Relaxed structures from a DFT study of Ga on Ti's site in TiC (Fm-3m)

They can include metastable forms and reference structures, such as a clean host or a free molecule. Learned potentials proposed many of the starting structures, and made any amorphous part.

A periodic cell (C64GaTi63), relaxed in PBEsol:
128
Lattice="0 8.5862 8.5862 8.5862 0 8.5862 8.5862 8.5862 0" pbc="T T T"
Ti 2.14 0.001 2.142
C 2.142 2.145 2.143
Ti 4.291 2.148 2.146
C 4.291 4.295 2.147
Ti 6.437 4.295 2.146
C 6.44 6.444 2.143
Ti 8.584 6.444 2.141
C 8.585 8.588 2.188
Ti 4.291 0.002 4.293
Ti 2.145 2.148 4.292
C 4.291 2.149 4.293
Ti 6.438 2.148 4.293
C 2.145 4.294 4.293
Ti 4.291 4.295 4.293
C 6.436 4.295 4.292
Ti 8.584 4.295 4.292
C 4.291 6.44 4.293
Ti 6.438 6.441 4.292
C 8.584 6.439 4.296
Ti 10.731 6.441 4.292
C 6.435 8.588 4.296
Ti 8.584 8.588 4.29
C 10.732 8.588 4.296
C 8.584 10.736 4.297
Ti 6.441 0.001 6.444
Ti 4.291 2.148 6.439
C 6.44 2.145 6.442
Ti 8.584 2.144 6.444
Ti 2.144 4.295 6.439
C 4.291 4.294 6.438
Ti 6.438 4.294 6.439
C 8.584 4.299 6.437
Ti 10.731 4.294 6.439
C 2.142 6.444 6.442
Ti 4.291 6.441 6.439
C 6.437 6.441 6.439
Ti 8.584 6.44 6.438
C 10.731 6.441 6.439
Ti 12.877 6.441 6.439
C 4.294 8.588 6.437
Ti 6.436 8.588 6.438
C 8.584 8.588 6.445
Ti 10.732 8.588 6.438
C 12.874 8.587 6.437
C 6.437 10.735 6.439
Ti 8.584 10.736 6.438
C 10.731 10.734 6.439
C 8.584 12.878 6.437
Ga 8.583 0.001 8.584
Ti 6.441 2.144 8.586
Ti 10.726 2.144 8.586
C 8.584 2.191 8.586
Ti 4.291 4.295 8.586
C 6.435 4.298 8.586
Ti 8.584 4.292 8.586
C 10.733 4.298 8.586
Ti 12.877 4.295 8.586
Ti 2.14 6.445 8.586
C 4.294 6.439 8.586
Ti 6.436 6.44 8.586
C 8.584 6.447 8.585
Ti 10.732 6.44 8.586
C 12.874 6.439 8.586
Ti 15.028 6.445 8.586
C 2.186 8.587 8.586
Ti 4.288 8.588 8.586
C 6.443 8.588 8.585
Ti 8.584 8.588 8.586
C 10.725 8.588 8.586
Ti 12.88 8.588 8.586
C 14.981 8.587 8.587
C 4.295 10.736 8.586
Ti 6.436 10.736 8.586
C 8.584 10.729 8.586
Ti 10.732 10.736 8.586
C 12.874 10.736 8.586
C 6.435 12.878 8.585
Ti 8.584 12.883 8.586
C 10.732 12.878 8.586
C 8.584 14.985 8.586
Ti 8.585 2.144 10.728
Ti 6.438 4.295 10.732
C 8.584 4.298 10.734
Ti 10.731 4.294 10.732
Ti 4.291 6.441 10.732
C 6.437 6.441 10.733
Ti 8.584 6.44 10.733
C 10.731 6.441 10.732
Ti 12.878 6.441 10.732
C 4.295 8.588 10.734
Ti 6.436 8.588 10.734
C 8.584 8.588 10.727
Ti 10.732 8.588 10.734
C 12.874 8.588 10.734
Ti 15.028 8.588 10.728
C 6.437 10.735 10.733
Ti 8.584 10.735 10.734
C 10.731 10.735 10.733
Ti 12.877 10.734 10.732
C 15.027 10.731 10.729
C 8.584 12.878 10.734
Ti 10.731 12.881 10.732
C 12.877 12.881 10.733
C 10.728 15.031 10.729
Ti 8.584 4.295 12.879
Ti 6.437 6.441 12.879
C 8.584 6.439 12.876
Ti 10.731 6.441 12.879
C 6.435 8.588 12.876
Ti 8.584 8.588 12.882
C 10.733 8.588 12.876
Ti 12.877 8.588 12.879
C 8.584 10.736 12.875
Ti 10.731 10.734 12.879
C 12.877 10.735 12.879
Ti 15.024 10.734 12.878
C 10.731 12.881 12.879
Ti 12.877 12.881 12.879
C 15.023 12.881 12.879
C 12.877 15.026 12.879
Ti 8.584 6.445 15.029
C 8.584 8.587 14.982
Ti 10.727 8.587 15.029
C 10.728 10.731 15.028
Ti 12.877 10.734 15.026
C 12.877 12.881 15.024
Ti 15.024 12.881 15.026
C 15.027 15.03 15.028
